Relaxed structures from a DFT study of Ni(cyclo[CCHCHCHCH]) adsorbed on Ni(111)

They can include metastable forms and reference structures, such as a clean host or a free molecule. Learned potentials proposed many of the starting structures, and made any amorphous part.

A slab (C5H4Ni65, net moment 39.4 μB), relaxed in rev-vdW-DF2 with the first 32 atoms held:
74
Lattice="9.8909 0 0 -4.9455 8.5658 0 0 0 22.5" pbc="T T F"
Ni 0 0 6
Ni 2.473 0 6
Ni 4.946 0 6
Ni 7.418 0 6
Ni -1.236 2.141 6
Ni 1.236 2.141 6
Ni 3.709 2.141 6
Ni 6.182 2.141 6
Ni -2.473 4.283 6
Ni 0 4.283 6
Ni 2.473 4.283 6
Ni 4.946 4.283 6
Ni -3.709 6.424 6
Ni -1.236 6.424 6
Ni 1.236 6.424 6
Ni 3.709 6.424 6
Ni 0 1.428 8.019
Ni 2.473 1.428 8.019
Ni 4.946 1.428 8.019
Ni 7.418 1.428 8.019
Ni -1.236 3.569 8.019
Ni 1.236 3.569 8.019
Ni 3.709 3.569 8.019
Ni 6.182 3.569 8.019
Ni -2.473 5.71 8.019
Ni 0 5.71 8.019
Ni 2.473 5.71 8.019
Ni 4.946 5.71 8.019
Ni -3.709 7.852 8.019
Ni -1.236 7.852 8.019
Ni 1.236 7.852 8.019
Ni 3.709 7.852 8.019
Ni 1.247 0.714 10.016
Ni 3.717 0.733 10.05
Ni 6.196 0.712 10.032
Ni 8.666 0.715 10.027
Ni 0.009 2.857 10.017
Ni 7.422 2.855 10.026
Ni -1.223 4.993 10.03
Ni 1.259 4.986 10.048
Ni 6.177 4.987 10.029
Ni -2.464 7.143 10.029
Ni 0.007 7.137 10.021
Ni 2.484 7.142 10.031
Ni 4.953 7.132 10.025
Ni 4.934 2.843 10.056
Ni 2.478 2.853 10.057
Ni 3.699 4.983 10.055
Ni 1.217 2.124 12.024
Ni 6.21 2.139 12.024
Ni 8.625 2.173 12.023
Ni -2.465 4.295 12.024
Ni -0.005 4.314 12.019
Ni 4.977 4.293 12.027
Ni -3.689 6.415 12.024
Ni -1.221 6.428 12.024
Ni 3.729 6.441 12.022
Ni 1.248 6.46 12.012
Ni -2.444 8.536 12.017
Ni 4.965 8.514 12.021
Ni 0.041 8.552 12.015
Ni 7.453 0.013 12.068
Ni 3.757 2.124 12.189
Ni 2.485 4.327 12.178
Ni -0.143 1.332 13.873
C 2.824 1.713 14.043
C 1.467 2.276 13.961
C 1.628 3.736 14.028
C 3.03 4.052 14.148
C 3.776 2.789 14.155
H 0.823 4.412 14.332
H 3.026 0.685 14.355
H 4.771 2.698 14.593
H 3.424 4.97 14.587

A slab (C5H4Ni65, net moment 39.4 μB), relaxed in rev-vdW-DF2 with the first 32 atoms held:
74
Lattice="9.8909 0 0 -4.9455 8.5658 0 0 0 22.5" pbc="T T F"
Ni 0 0 6
Ni 2.473 0 6
Ni 4.946 0 6
Ni 7.418 0 6
Ni -1.236 2.141 6
Ni 1.236 2.141 6
Ni 3.709 2.141 6
Ni 6.182 2.141 6
Ni -2.473 4.283 6
Ni 0 4.283 6
Ni 2.473 4.283 6
Ni 4.946 4.283 6
Ni -3.709 6.424 6
Ni -1.236 6.424 6
Ni 1.236 6.424 6
Ni 3.709 6.424 6
Ni 0 1.428 8.019
Ni 2.473 1.428 8.019
Ni 4.946 1.428 8.019
Ni 7.418 1.428 8.019
Ni -1.236 3.569 8.019
Ni 1.236 3.569 8.019
Ni 3.709 3.569 8.019
Ni 6.182 3.569 8.019
Ni -2.473 5.71 8.019
Ni 0 5.71 8.019
Ni 2.473 5.71 8.019
Ni 4.946 5.71 8.019
Ni -3.709 7.852 8.019
Ni -1.236 7.852 8.019
Ni 1.236 7.852 8.019
Ni 3.709 7.852 8.019
Ni 6.184 0.71 10.032
Ni 2.473 2.844 10.02
Ni 4.955 2.847 10.024
Ni 7.436 2.846 10.036
Ni 0.009 2.851 10.024
Ni -1.238 5.002 10.027
Ni 1.241 4.993 10.02
Ni 3.722 4.988 10.014
Ni 6.196 4.996 10.033
Ni -0.004 7.134 10.035
Ni 2.478 7.136 10.02
Ni 4.956 7.144 10.036
Ni 1.231 0.702 10.054
Ni 3.691 0.701 10.051
Ni 8.671 0.717 10.056
Ni -2.47 7.157 10.066
Ni 3.744 2.148 12.004
Ni 6.185 2.131 12.031
Ni 1.281 2.179 12.042
Ni 0.03 4.336 12.009
Ni 2.499 4.296 12
Ni 4.955 4.27 12.026
Ni 1.24 6.426 12.027
Ni 3.696 6.38 12.001
Ni 6.191 6.381 12.025
Ni 2.443 8.542 12.013
Ni -0.004 8.555 12.029
Ni -1.219 2.135 12.07
Ni 7.411 4.268 12.053
Ni -1.236 6.42 12.063
Ni 4.912 8.477 12.133
Ni 2.468 0.02 12.207
C -0.145 1.998 13.893
Ni -1.085 3.63 13.901
C 9.292 0.599 13.994
C 1.32 1.947 14.013
C 1.756 0.547 14.101
C -4.396 8.298 14.113
H 8.285 0.317 14.311
H 1.918 2.767 14.417
H 5.465 7.279 14.505
H 2.663 0.249 14.638

A slab (C5H4Ni65, net moment 39.4 μB), relaxed in rev-vdW-DF2 with the first 32 atoms held:
74
Lattice="9.8909 0 0 -4.9455 8.5658 0 0 0 22.5" pbc="T T F"
Ni 0 0 6
Ni 2.473 0 6
Ni 4.946 0 6
Ni 7.418 0 6
Ni -1.236 2.141 6
Ni 1.236 2.141 6
Ni 3.709 2.141 6
Ni 6.182 2.141 6
Ni -2.473 4.283 6
Ni 0 4.283 6
Ni 2.473 4.283 6
Ni 4.946 4.283 6
Ni -3.709 6.424 6
Ni -1.236 6.424 6
Ni 1.236 6.424 6
Ni 3.709 6.424 6
Ni 0 1.428 8.019
Ni 2.473 1.428 8.019
Ni 4.946 1.428 8.019
Ni 7.418 1.428 8.019
Ni -1.236 3.569 8.019
Ni 1.236 3.569 8.019
Ni 3.709 3.569 8.019
Ni 6.182 3.569 8.019
Ni -2.473 5.71 8.019
Ni 0 5.71 8.019
Ni 2.473 5.71 8.019
Ni 4.946 5.71 8.019
Ni -3.709 7.852 8.019
Ni -1.236 7.852 8.019
Ni 1.236 7.852 8.019
Ni 3.709 7.852 8.019
Ni 1.244 0.713 10.041
Ni 3.71 0.707 10.034
Ni 6.185 0.708 10.024
Ni 8.665 0.706 10.029
Ni 0.016 2.849 10.047
Ni 2.481 2.847 10.018
Ni 7.427 2.849 10.025
Ni 4.952 2.863 10.039
Ni -1.232 4.995 10.028
Ni 1.23 5.004 9.999
Ni 3.734 4.994 10.026
Ni -0.005 7.138 10.026
Ni 2.491 7.125 10.039
Ni 6.183 5.002 10.053
Ni -2.488 7.13 10.062
Ni 4.952 7.127 10.064
Ni 2.428 4.327 11.922
Ni 0.014 0.031 12.026
Ni 7.425 0.002 12.013
Ni -1.212 2.134 12.033
Ni 3.728 2.104 12.03
Ni 6.207 2.107 12.014
Ni -2.422 4.262 12.001
Ni 0.006 4.282 12.041
Ni -1.236 6.422 12.035
Ni 1.213 6.438 12.013
Ni -2.469 8.559 12.049
Ni 0.005 8.557 12.03
Ni 1.269 2.153 12.11
Ni 4.969 4.218 12.114
Ni 3.663 6.409 12.11
Ni -3.702 6.433 12.191
C 5.197 5.668 13.625
Ni 2.753 3.268 13.856
C 3.879 6.092 14.118
C 5.416 4.332 14.152
H 6.398 3.868 14.278
H 3.639 7.13 14.373
C 3.319 5.003 14.925
C 4.276 3.95 14.988
H 2.505 5.16 15.636
H 4.336 3.188 15.771

A slab (C5H4Ni65, net moment 39.6 μB), relaxed in rev-vdW-DF2 with the first 32 atoms held:
74
Lattice="9.8909 0 0 -4.9455 8.5658 0 0 0 22.5" pbc="T T F"
Ni 0 0 6
Ni 2.473 0 6
Ni 4.946 0 6
Ni 7.418 0 6
Ni -1.236 2.141 6
Ni 1.236 2.141 6
Ni 3.709 2.141 6
Ni 6.182 2.141 6
Ni -2.473 4.283 6
Ni 0 4.283 6
Ni 2.473 4.283 6
Ni 4.946 4.283 6
Ni -3.709 6.424 6
Ni -1.236 6.424 6
Ni 1.236 6.424 6
Ni 3.709 6.424 6
Ni 0 1.428 8.019
Ni 2.473 1.428 8.019
Ni 4.946 1.428 8.019
Ni 7.418 1.428 8.019
Ni -1.236 3.569 8.019
Ni 1.236 3.569 8.019
Ni 3.709 3.569 8.019
Ni 6.182 3.569 8.019
Ni -2.473 5.71 8.019
Ni 0 5.71 8.019
Ni 2.473 5.71 8.019
Ni 4.946 5.71 8.019
Ni -3.709 7.852 8.019
Ni -1.236 7.852 8.019
Ni 1.236 7.852 8.019
Ni 3.709 7.852 8.019
Ni 1.239 0.716 10.032
Ni 3.707 0.71 10.018
Ni 6.199 0.715 10.001
Ni 8.665 0.717 10.027
Ni 2.478 2.849 10.041
Ni 4.941 2.844 10.046
Ni 7.425 2.852 10.028
Ni 3.708 4.991 10.028
Ni 6.182 4.992 10.024
Ni -2.462 7.129 10.038
Ni -0.008 7.116 10.027
Ni 2.459 7.128 10.039
Ni 4.946 7.139 10.024
Ni 0.012 2.871 10.061
Ni -1.222 4.992 10.051
Ni 1.235 4.997 10.064
Ni 5.015 0.014 11.925
Ni 2.436 0.002 12.026
Ni 7.45 0.01 12.013
Ni 9.888 0 12.03
Ni -1.228 2.142 12.034
Ni 1.239 2.139 12.05
Ni 6.189 2.135 12.041
Ni 2.505 4.252 12.027
Ni 4.938 4.264 12.032
Ni 7.386 4.25 11.999
Ni 3.716 6.415 12.014
Ni 6.149 6.42 12.013
Ni 3.715 2.104 12.11
Ni -1.297 6.436 12.112
Ni 1.253 6.467 12.114
Ni 0.019 4.268 12.185
C -0.138 5.508 13.621
Ni 3.926 0.255 13.854
C -1.418 5.969 14.136
C 0.87 6.446 14.128
H -2.299 5.333 14.263
H 1.893 6.153 14.384
C 0.188 7.467 14.93
C -1.201 7.152 14.973
H -1.906 7.473 15.746
H 0.715 8.095 15.651
